Relaxed surfaces of Al2AsP (P-4m2)

Miller indices refer to the conventional cell with roughly a = 3.9 Å, c = 5.5 Å. A slab's termination, or an adsorbate's site, needn't be the most stable one. Unless it was free, the lattice is the bulk crystal's, which may come from another functional.

A (112) slab (8 Al, 4 As and 4 P atoms), relaxed in r2SCAN:
16
Lattice="5.5764 0 0 0 7.8869 0 0 0 19.8991" pbc="T T F"
As 0.022 3.976 6.721
P 5.56 7.853 6.859
Al 4.5 1.948 7.439
Al 4.411 5.935 7.487
Al 1.26 7.843 8.838
Al 1.241 3.987 8.854
As 2.656 1.978 8.985
P 2.655 5.91 9.034
P 5.443 3.951 10.865
As 5.444 7.883 10.915
Al 4.029 5.874 11.045
Al 4.049 2.017 11.061
Al 1.623 3.926 12.413
Al 1.711 0.026 12.46
P 2.772 2.008 13.041
As 2.81 5.885 13.178

A (112) slab with H added as an adsorbate (8 Al, 4 As, 1 H and 4 P atoms), relaxed in r2SCAN with the first 8 atoms held:
17
Lattice="5.5764 0 0 0 7.8869 0 0 0 19.8991" pbc="T T F"
As 0.022 3.976 5.471
P 5.56 7.853 5.609
Al 4.5 1.948 6.189
Al 4.411 5.935 6.237
Al 1.241 3.987 7.604
Al 1.26 7.843 7.588
As 2.656 1.978 7.735
P 2.655 5.91 7.784
P 5.457 3.988 9.619
Al 4.142 2.02 9.694
As 5.452 7.839 9.667
Al 3.964 5.857 9.796
Al 1.681 4.1 11.059
Al 1.736 7.726 11.144
P 2.613 1.989 11.564
As 2.897 5.876 12.069
H 3.414 2.036 12.726

A (112) slab with H added as an adsorbate (8 Al, 4 As, 1 H and 4 P atoms, net moment 1 μB), relaxed in r2SCAN with the first 8 atoms held:
17
Lattice="5.5764 0 0 0 7.8869 0 0 0 19.8991" pbc="T T F"
As 0.022 3.976 5.471
P 5.56 7.853 5.609
Al 4.5 1.948 6.189
Al 4.411 5.935 6.237
Al 1.241 3.987 7.604
Al 1.26 7.843 7.588
As 2.656 1.978 7.735
P 2.655 5.91 7.784
P 5.504 3.929 9.63
As 5.424 0.029 9.664
Al 4.107 5.832 9.72
Al 4.004 2.071 9.816
Al 1.679 0.191 11.221
As 2.511 5.846 11.569
Al 1.183 3.716 11.687
P 2.832 2.032 11.85
H 0.182 3.791 12.913

A (112) slab with H added as an adsorbate (8 Al, 4 As, 1 H and 4 P atoms), relaxed in r2SCAN with the first 8 atoms held:
17
Lattice="5.5764 0 0 0 7.8869 0 0 0 19.8991" pbc="T T F"
As 0.022 3.976 5.471
P 5.56 7.853 5.609
Al 4.5 1.948 6.189
Al 4.411 5.935 6.237
Al 1.241 3.987 7.604
Al 1.26 7.843 7.588
As 2.656 1.978 7.735
P 2.655 5.91 7.784
P 5.454 3.915 9.617
As 5.448 0.025 9.667
Al 4.093 5.862 9.69
Al 3.994 2.026 9.815
Al 1.693 3.73 11.031
Al 1.733 0.218 11.134
As 2.574 5.897 11.688
P 2.879 2.007 11.942
H 3.538 5.843 12.838

A (112) slab with H added as an adsorbate (8 Al, 4 As, 1 H and 4 P atoms, net moment 0.8 μB), relaxed in r2SCAN with the first 8 atoms held:
17
Lattice="5.5764 0 0 0 7.8869 0 0 0 19.8991" pbc="T T F"
As 0.022 3.976 5.471
P 5.56 7.853 5.609
Al 4.5 1.948 6.189
Al 4.411 5.935 6.237
Al 1.241 3.987 7.604
Al 1.26 7.843 7.588
As 2.656 1.978 7.735
P 2.655 5.91 7.784
P 5.501 3.937 9.617
As 5.432 7.808 9.693
Al 4.103 2.007 9.815
Al 3.947 5.729 9.796
Al 1.966 3.887 10.754
Al 1.723 0.221 11.184
P 2.886 2.078 11.844
H 1.552 5.276 12.048
As 2.876 6.134 12.076
